Relaxed structures: I4/mmm In(101) on P-3m1 PdTe2(0001)

13 cells of In(101) on 9 of PdTe2(0001), with [2-1-2] along [11-20]; the film is strained by +2.0% and +1.4% in the plane and −2.9% along its normal. The learned potential PET-MAD placed the film on the substrate, for up to three pairs of terminations. DFT then relaxed up to 6 Å on each side of the interface, with the rest of the substrate held and the rest of the film rigid, and the same atoms of each slab alone.

The interface (In65Pd27Te54), relaxed in r2SCAN+rVV10:
146
Lattice="12.1671 0 0 -6.0835 10.537 0 0 0 40.32" pbc="T T F"
Te 2.026 1.171 7.135
Te 6.082 1.171 7.135
Te 10.137 1.171 7.135
Te -0.002 4.683 7.135
Te 4.054 4.683 7.135
Te 8.109 4.683 7.135
Te -2.03 8.195 7.135
Te 2.026 8.195 7.135
Te 6.082 8.195 7.135
Pd 4.054 -0.001 8.504
Pd 8.11 -0.001 8.504
Pd 12.165 -0.001 8.504
Pd 2.026 3.511 8.504
Pd 6.082 3.511 8.504
Pd 10.137 3.511 8.504
Pd -0.002 7.024 8.504
Pd 4.054 7.024 8.504
Pd 8.11 7.024 8.504
Te -0.003 2.341 9.847
Te 4.053 2.341 9.847
Te 8.108 2.341 9.847
Te -2.031 5.853 9.847
Te 2.025 5.853 9.847
Te 6.08 5.853 9.847
Te -4.059 9.366 9.847
Te -0.003 9.366 9.847
Te 4.053 9.366 9.847
Te 2.028 1.171 12.309
Te 6.083 1.171 12.309
Te 10.139 1.171 12.309
Te 0 4.683 12.309
Te 4.056 4.683 12.309
Te 8.111 4.683 12.309
Te -2.028 8.195 12.309
Te 2.028 8.195 12.309
Te 6.084 8.195 12.309
Pd 0 0 13.676
Pd 4.056 0 13.676
Pd 8.111 0 13.676
Pd -2.028 3.512 13.676
Pd 2.028 3.512 13.676
Pd 6.083 3.512 13.676
Pd -4.056 7.025 13.676
Pd 0 7.025 13.676
Pd 4.056 7.025 13.676
Te 0 2.342 15.044
Te 4.056 2.342 15.044
Te 8.111 2.342 15.044
Te -2.028 5.854 15.044
Te 2.028 5.854 15.044
Te 6.083 5.854 15.044
Te -4.056 9.366 15.044
Te 0 9.366 15.044
Te 4.056 9.366 15.044
Te 6.027 1.177 17.427
Te 10.099 1.198 17.412
Te 0.005 4.668 17.411
Te 4.056 4.7 17.432
Te 8.094 4.698 17.364
Te -2.044 8.188 17.422
Te 2.003 8.205 17.435
Te 6.075 8.251 17.425
Te 2.011 1.191 17.452
Pd 8.071 0.012 18.782
Pd 12.135 0.042 18.785
Pd -2.041 3.541 18.759
Pd 2.04 3.527 18.8
Pd 6.081 3.512 18.766
Pd -0.006 7.01 18.781
Pd 8.079 7.032 18.755
Pd 4.049 7.053 18.779
Pd -2.053 10.53 18.792
Te 8.118 2.366 20.142
Te 6.072 5.843 20.15
Te -2.054 5.876 20.153
Te 2.023 5.864 20.233
Te -0.018 9.365 20.236
Te 4.045 9.38 20.215
Te 4.064 2.337 20.302
Te -0.014 2.368 20.262
Te -4.075 9.368 20.268
In 2.053 1.162 22.538
In 5.321 0.608 22.693
In 1.076 4.244 22.721
In 4.448 4.181 22.73
In -2.525 8.275 22.667
In 5.974 9.254 22.715
In 10.573 1.668 22.787
In 3.597 7.138 22.831
In 0.429 7.414 22.833
In 2.235 10.082 22.819
In 7.427 3.027 22.992
In -2.063 4.838 22.986
In 7.151 6.278 22.953
In 2.642 3.109 25.348
In -2.593 10.412 25.275
In 0.247 0.709 25.369
In 9.014 1.489 25.549
In 5.741 2.31 25.529
In 5.034 5.633 25.543
In 1.751 6.281 25.522
In -1.581 7.085 25.498
In 7.333 8.092 25.545
In 3.997 8.86 25.523
In 0.609 9.556 25.492
In -0.592 3.818 25.567
In 8.233 4.742 25.645
In 10.627 0.082 28.126
In 7.351 0.892 28.126
In 4.076 1.703 28.126
In 0.8 2.514 28.126
In 9.691 3.324 28.126
In 6.415 4.135 28.126
In 3.14 4.945 28.126
In -0.136 5.756 28.126
In -3.412 6.566 28.126
In 5.479 7.377 28.126
In 2.204 8.187 28.126
In -1.072 8.998 28.126
In -4.348 9.808 28.126
In 5.504 0.356 30.68
In 2.228 1.167 30.68
In -1.048 1.977 30.68
In 7.844 2.788 30.68
In 4.568 3.598 30.68
In 1.292 4.409 30.68
In -1.984 5.219 30.68
In 6.908 6.03 30.68
In 3.632 6.84 30.68
In 0.356 7.651 30.68
In -2.92 8.461 30.68
In 5.972 9.272 30.68
In 2.696 10.083 30.68
In 0.363 0.635 33.331
In 9.254 1.446 33.331
In 5.979 2.256 33.331
In 2.703 3.067 33.331
In -0.573 3.877 33.331
In 8.318 4.688 33.331
In 5.043 5.498 33.331
In 1.767 6.309 33.331
In -1.509 7.119 33.331
In 7.383 7.93 33.331
In 4.107 8.74 33.331
In 0.831 9.551 33.331
In -2.445 10.361 33.331

The strained slab of I4/mmm In(101) alone (In65), relaxed in r2SCAN+rVV10:
65
Lattice="12.1671 0 0 -6.0835 10.537 0 0 0 24" pbc="T T F"
In 5.391 0.405 6.803
In 2.115 1.215 6.803
In -1.161 2.026 6.803
In 7.73 2.836 6.803
In 4.455 3.647 6.803
In 1.179 4.458 6.803
In -2.097 5.268 6.803
In 6.795 6.079 6.803
In 3.519 6.889 6.803
In 0.243 7.7 6.803
In -3.033 8.51 6.803
In 5.859 9.321 6.803
In 2.583 10.131 6.803
In 0.257 0.673 9.45
In 9.148 1.484 9.45
In 5.872 2.294 9.45
In 2.597 3.105 9.45
In -0.679 3.915 9.45
In 8.212 4.726 9.45
In 4.936 5.536 9.45
In 1.661 6.347 9.45
In -1.615 7.157 9.45
In 7.276 7.968 9.45
In 4 8.778 9.45
In 0.725 9.589 9.45
In -2.551 10.399 9.45
In 10.568 0.141 11.993
In 7.293 0.952 11.993
In 4.017 1.762 11.993
In 0.741 2.573 11.993
In 9.632 3.384 11.993
In 6.357 4.194 11.993
In 3.081 5.005 11.993
In -0.195 5.815 11.993
In -3.471 6.626 11.993
In 5.421 7.436 11.993
In 2.145 8.247 11.993
In -1.131 9.057 11.993
In -4.407 9.868 11.993
In 5.445 0.415 14.547
In 2.169 1.226 14.547
In -1.106 2.037 14.547
In 7.785 2.847 14.547
In 4.509 3.658 14.547
In 1.234 4.468 14.547
In -2.042 5.279 14.547
In 6.849 6.089 14.547
In 3.573 6.9 14.547
In 0.298 7.71 14.547
In -2.978 8.521 14.547
In 5.913 9.331 14.547
In 2.637 10.142 14.547
In 0.304 0.694 17.197
In 9.196 1.505 17.197
In 5.92 2.316 17.197
In 2.644 3.126 17.197
In -0.632 3.937 17.197
In 8.26 4.747 17.197
In 4.984 5.558 17.197
In 1.708 6.368 17.197
In -1.568 7.179 17.197
In 7.324 7.989 17.197
In 4.048 8.8 17.197
In 0.772 9.61 17.197
In -2.503 10.421 17.197
